Relaxed structures from a DFT study of the aqueous oxidation of the Si-Si bond of SiH(GeH3)2-SiH3 (a cluster model of SiGe) by peracetic acid; 3 further explicit waters, one-step oxidation

They can include metastable forms and fragments. Learned potentials proposed many of the starting structures.

The reactants' complex (2 C, 2 Ge, 20 H, 6 O and 2 Si atoms, singlet), relaxed in B3LYP-D4 in a continuum of water:
32
pbc="F F F"
Ge -0.045 2.115 2.495
Si -0.808 0.142 1.379
Ge -2.744 0.703 0.091
Si -1.318 -1.547 2.919
O 0.592 0.163 -3.049
O -0.394 -0.699 -2.479
C 0.134 -1.802 -1.906
C -0.949 -2.716 -1.422
O 1.327 -2.013 -1.822
O 3.509 -0.268 -1.593
O 2.749 1.832 -0.023
O 0.591 2.315 -1.587
H 1.401 1.934 3.008
H -0.95 2.44 3.702
H -0.065 3.325 1.539
H 0.272 -0.335 0.476
H -3.349 -0.523 -0.621
H -2.402 1.765 -0.976
H -3.823 1.298 1.021
H -0.13 -1.897 3.745
H -2.401 -1.089 3.829
H -1.78 -2.777 2.223
H -0.226 2.476 -1.09
H -1.941 -2.254 -1.494
H -0.733 -2.992 -0.38
H -0.919 -3.632 -2.033
H 2.595 1.527 0.884
H 4.176 -0.86 -1.214
H 1.308 2.188 -0.911
H 3.061 1.034 -0.519
H 0.538 0.982 -2.447
H 2.723 -0.837 -1.745

The products' complex (2 C, 2 Ge, 20 H, 6 O and 2 Si atoms, singlet), relaxed in B3LYP-D4 in a continuum of water:
32
pbc="F F F"
Ge 2.918 1.584 -0.637
Si 0.706 1.49 -1.55
Ge 0.35 -0.538 -2.761
Si -0.982 2.879 0.633
O -0.456 1.655 -0.358
O -1.062 -0.829 2.286
C 0.141 -0.636 2.109
C 0.922 0.432 2.817
O 0.863 -1.363 1.278
O -2.52 -0.383 -0.084
O -2.372 -2.781 -1.351
O -0.29 -3.462 0.256
H 3.919 1.799 -1.794
H 3.296 0.28 0.089
H 3.071 2.755 0.356
H 0.549 2.638 -2.487
H -1.109 -0.664 -3.245
H 0.706 -1.776 -1.921
H 1.271 -0.514 -4
H -1.754 3.861 -0.167
H 0.182 3.553 1.254
H -1.843 2.276 1.67
H 0.334 -2.137 0.879
H 1.646 -0.046 3.495
H 1.499 1.023 2.091
H 0.252 1.082 3.393
H -2.141 -0.647 0.78
H -1.877 0.275 -0.407
H -2.05 -2.65 -2.256
H -2.461 -1.866 -0.979
H -0.652 -4.024 0.957
H -1.056 -3.266 -0.346

A reactant or product on its own (2 Ge, 10 H, 1 O and 2 Si atoms, singlet), relaxed in B3LYP-D4 in a continuum of water:
15
pbc="F F F"
Si 1.754 1.848 -0.158
O 1.192 0.576 0.724
Si 0.026 -0.603 0.805
Ge -2.151 0.394 0.825
Ge 0.245 -2.097 -1.053
H 2.12 1.396 -1.522
H 0.709 2.897 -0.255
H 2.948 2.386 0.532
H 0.253 -1.337 2.076
H -3.233 -0.696 0.983
H -2.416 1.143 -0.498
H -2.304 1.402 1.984
H 1.646 -2.744 -1.107
H -0.805 -3.224 -0.958
H 0.017 -1.34 -2.378
